Relaxed surfaces of NbTa2Co9 (P-3m1)

Miller indices refer to the conventional cell with roughly a = 5.1 Å, c = 6.3 Å. A slab's termination, or an adsorbate's site, needn't be the most stable one. Unless it was free, the lattice is the bulk crystal's, which may come from another functional.

A (0001) slab (18 Co, 2 Nb and 4 Ta atoms, net moment 12.8 μB), relaxed in r2SCAN with the first 8 atoms held:
24
Lattice="5.1201 0 0 -2.56 4.4341 0 0 0 25.353" pbc="T T F"
Co 0 1.478 11.63
Ta 2.56 1.478 11.632
Co -1.28 3.695 11.63
Co 1.28 3.695 11.63
Nb 0 0 13.721
Co 2.56 0 13.721
Co -1.28 2.217 13.721
Co 1.28 2.217 13.721
Nb 0 0 7.475
Co 2.56 0.031 7.486
Co 1.307 2.201 7.486
Co 3.813 2.201 7.486
Co 1.273 0.735 9.505
Co 3.847 0.735 9.505
Co 2.56 2.964 9.505
Ta 0 2.956 9.572
Co 1.285 0.742 15.844
Co 3.835 0.742 15.844
Ta 0 2.956 15.783
Co 2.56 2.951 15.844
Ta 2.56 1.478 17.845
Co 0 1.451 17.877
Co -1.303 3.709 17.877
Co 1.303 3.709 17.877

A (0001) slab (18 Co, 2 Nb and 4 Ta atoms, net moment 12.8 μB), relaxed in r2SCAN:
24
Lattice="5.1201 0 0 -2.56 4.4341 0 0 0 25.3524" pbc="T T F"
Co 0 1.508 7.479
Ta 2.56 1.478 7.517
Co -1.254 3.68 7.479
Co 1.254 3.68 7.479
Co 2.56 0.003 9.519
Co 1.283 2.216 9.519
Co 3.837 2.216 9.519
Nb 0 0 9.562
Co 1.28 0.739 11.628
Co 3.84 0.739 11.628
Co 2.56 2.956 11.628
Ta 0 2.956 11.66
Co 0 1.478 13.725
Ta 2.56 1.478 13.692
Co -1.28 3.695 13.725
Co 1.28 3.695 13.725
Nb 0 0 15.79
Co -1.277 2.219 15.834
Co 1.277 2.219 15.834
Co 0 4.431 15.834
Ta 0 2.956 17.835
Co 1.306 0.754 17.873
Co 3.814 0.754 17.873
Co 2.56 2.926 17.873

A (10-11) slab (54 Co, 6 Nb and 12 Ta atoms, net moment 40.5 μB), relaxed in r2SCAN:
72
Lattice="5.1201 0 0 0 15.3603 0 0 0 25.7614" pbc="T T F"
Nb 0 0.018 7.594
Co 2.56 0.094 7.582
Co 1.244 2.178 8.102
Co 3.876 2.178 8.102
Co 1.37 9.908 8.225
Co 3.75 9.908 8.225
Co 2.56 12.07 8.565
Co 0 4.239 8.696
Ta 2.56 4.264 8.723
Ta 0 12.026 8.715
Co 1.27 14.095 9.23
Co 3.85 14.095 9.23
Co 1.312 6.386 9.257
Co 3.808 6.386 9.257
Co 0 0.856 9.842
Co 2.56 8.408 9.78
Ta 2.56 0.854 9.897
Ta 0 8.491 9.894
Co 1.276 10.666 10.436
Co 3.844 10.666 10.436
Co 1.282 3 10.468
Co 3.838 3 10.468
Co 0 12.801 11.036
Nb 0 5.123 11.105
Co 2.56 5.12 11.058
Nb 2.56 12.822 11.078
Co 1.284 7.251 11.672
Co 3.836 7.251 11.672
Co 1.278 14.941 11.679
Co 3.842 14.941 11.679
Ta 0 1.712 12.314
Co 2.56 1.715 12.294
Co 0 9.376 12.251
Ta 2.56 9.388 12.263
Co 1.28 3.847 12.905
Co 3.84 3.847 12.905
Co 1.28 11.513 12.857
Co 3.84 11.513 12.857
Ta 0 13.648 13.448
Co 0 5.985 13.51
Ta 2.56 5.972 13.498
Co 2.56 13.645 13.468
Co 1.278 0.42 14.083
Co 3.842 0.42 14.083
Co 1.284 8.11 14.09
Co 3.836 8.11 14.09
Nb 2.56 2.539 14.684
Co 0 2.559 14.725
Nb 0 10.237 14.656
Co 2.56 10.24 14.704
Co 1.276 4.694 15.326
Co 3.844 4.694 15.326
Co 1.282 12.361 15.294
Co 3.838 12.361 15.294
Ta 0 6.869 15.867
Co 0 14.504 15.92
Ta 2.56 14.507 15.864
Co 2.56 6.952 15.981
Co 1.27 1.265 16.531
Co 3.85 1.265 16.531
Co 1.312 8.974 16.504
Co 3.808 8.974 16.504
Ta 0 3.334 17.046
Ta 2.56 11.096 17.039
Co 0 11.121 17.065
Co 2.56 3.29 17.196
Co 1.37 5.452 17.536
Co 3.75 5.452 17.536
Co 1.244 13.182 17.659
Co 3.876 13.182 17.659
Nb 0 15.342 18.168
Co 2.56 15.267 18.179

A (10-10) slab (54 Co, 6 Nb and 12 Ta atoms, net moment 42.1 μB), relaxed in r2SCAN:
72
Lattice="5.1201 0 0 0 12.5416 0 0 0 28.2024" pbc="T T F"
Nb 0 0.172 7.572
Co 2.56 12.31 7.633
Co 1.255 10.466 8.236
Co 3.865 10.466 8.236
Co 1.265 4.293 8.302
Co 3.855 4.293 8.302
Ta 2.56 2.038 8.892
Co 0 2.106 8.953
Co 0 8.323 8.952
Ta 2.56 8.38 8.957
Co 1.246 6.289 9.564
Co 3.874 6.289 9.564
Co 1.256 0.009 9.668
Co 3.864 0.009 9.668
Co 2.56 4.144 10.399
Ta 0 10.437 10.449
Co 2.56 10.451 10.387
Ta 0 4.156 10.494
Co 1.297 2.078 11.125
Co 3.823 2.078 11.125
Co 1.293 8.345 11.107
Co 3.827 8.345 11.107
Nb 2.56 0.004 11.945
Nb 2.56 6.245 11.889
Co 0 6.274 11.867
Co 0 12.531 11.9
Co 1.285 4.177 12.637
Co 3.835 4.177 12.637
Co 1.283 10.443 12.627
Co 3.837 10.443 12.627
Ta 0 2.08 13.344
Co 2.56 8.355 13.35
Co 2.56 2.093 13.363
Ta 0 8.365 13.372
Co 1.283 6.273 14.086
Co 3.837 6.273 14.086
Co 1.277 12.54 14.116
Co 3.843 12.54 14.116
Co 0 4.178 14.839
Ta 2.56 10.447 14.831
Ta 2.56 4.191 14.859
Co 0 10.457 14.852
Co 1.275 2.094 15.566
Co 3.845 2.094 15.566
Co 1.277 8.37 15.575
Co 3.843 8.37 15.575
Nb 0 0.025 16.313
Nb 0 6.267 16.257
Co 2.56 6.281 16.303
Co 2.56 12.539 16.336
Co 1.263 4.193 17.078
Co 3.857 4.193 17.078
Co 1.267 10.468 17.095
Co 3.853 10.468 17.095
Ta 2.56 2.115 17.709
Co 0 2.127 17.804
Co 0 8.362 17.816
Ta 2.56 8.375 17.753
Co 1.304 6.262 18.534
Co 3.816 6.262 18.534
Co 1.314 12.523 18.638
Co 3.806 12.523 18.638
Co 2.56 4.165 19.25
Ta 0 10.432 19.246
Ta 0 4.233 19.31
Co 2.56 10.489 19.25
Co 1.295 1.977 19.901
Co 3.826 1.977 19.901
Co 1.305 8.347 19.967
Co 3.815 8.347 19.967
Nb 2.56 6.099 20.63
Co 0 6.502 20.57
